Relaxed surfaces of PdAsSe (Pca21)

Miller indices refer to the conventional cell with roughly a = 6.1 Å, b = 6.1 Å, c = 6.1 Å. A slab's termination, or an adsorbate's site, needn't be the most stable one. Unless it was free, the lattice is the bulk crystal's, which may come from another functional.

A (100) slab with C added as an adsorbate (8 As, 1 C, 8 Pd and 8 Se atoms), relaxed in RPBE with the first 16 atoms held:
25
Lattice="6.2122 0 0 0 6.2651 0 0 0 25.0787" pbc="T T F"
As 0.805 0.593 5.93
Se 2.377 3.859 5.893
Pd 3.02 1.405 6.696
Pd 0.037 4.636 6.755
Se 5.519 2.144 7.163
As 3.78 5.356 7.223
As 0.786 5.6 9.001
Se 2.407 2.397 9.084
Pd 3.113 4.864 9.719
Pd 0.01 1.64 9.795
As 3.842 0.944 10.443
Se 5.567 4.15 10.405
As 0.736 0.944 12.135
Se 2.461 4.15 12.174
Pd 3.116 1.64 12.784
Pd 0.007 4.864 12.86
Se 5.531 2.409 13.524
As 3.853 5.634 13.544
Se 2.402 2.159 15.305
As 0.944 5.485 15.293
C 3.125 5.374 15.377
Pd 6.15 1.501 15.936
Pd 4.13 3.71 16.062
As 3.81 0.555 16.577
Se 0.127 4.033 17.074

A (100) slab with C added as an adsorbate (8 As, 1 C, 8 Pd and 8 Se atoms), relaxed in RPBE with the first 16 atoms held:
25
Lattice="6.2122 0 0 0 6.2651 0 0 0 25.0787" pbc="T T F"
As 0.805 0.593 5.93
Se 2.377 3.859 5.893
Pd 3.02 1.405 6.696
Pd 0.037 4.636 6.755
Se 5.519 2.144 7.163
As 3.78 5.356 7.223
As 0.786 5.6 9.001
Se 2.407 2.397 9.084
Pd 3.113 4.864 9.719
Pd 0.01 1.64 9.795
As 3.842 0.944 10.443
Se 5.567 4.15 10.405
As 0.736 0.944 12.135
Se 2.461 4.15 12.174
Pd 3.116 1.64 12.784
Pd 0.007 4.864 12.86
Se 5.529 2.401 13.496
As 3.866 5.599 13.589
As 0.636 5.468 15.331
Se 2.34 2.298 15.453
Pd 5.738 1.504 15.931
Pd 3.078 4.78 15.938
C 3.682 1.37 16.324
Se 5.462 3.979 16.702
As 4.146 0.241 17.654

A (100) slab (8 As, 8 Pd and 8 Se atoms), relaxed in RPBE with the first 16 atoms held:
24
Lattice="6.2122 0 0 0 6.2651 0 0 0 25.0787" pbc="T T F"
As 0.805 0.593 5.93
Se 2.377 3.859 5.893
Pd 3.02 1.405 6.696
Pd 0.037 4.636 6.755
Se 5.519 2.144 7.163
As 3.78 5.356 7.223
As 0.786 5.6 9.001
Se 2.407 2.397 9.084
Pd 3.113 4.864 9.719
Pd 0.01 1.64 9.795
As 3.842 0.944 10.443
Se 5.567 4.15 10.405
As 0.736 0.944 12.135
Se 2.461 4.15 12.174
Pd 3.116 1.64 12.784
Pd 0.007 4.864 12.86
Se 5.516 2.397 13.499
As 3.892 5.599 13.579
Se 2.403 2.14 15.417
As 0.667 5.352 15.358
Pd 3.133 4.633 15.824
Pd 6.121 1.4 15.883
As 3.901 0.59 16.643
Se 5.474 3.858 16.686
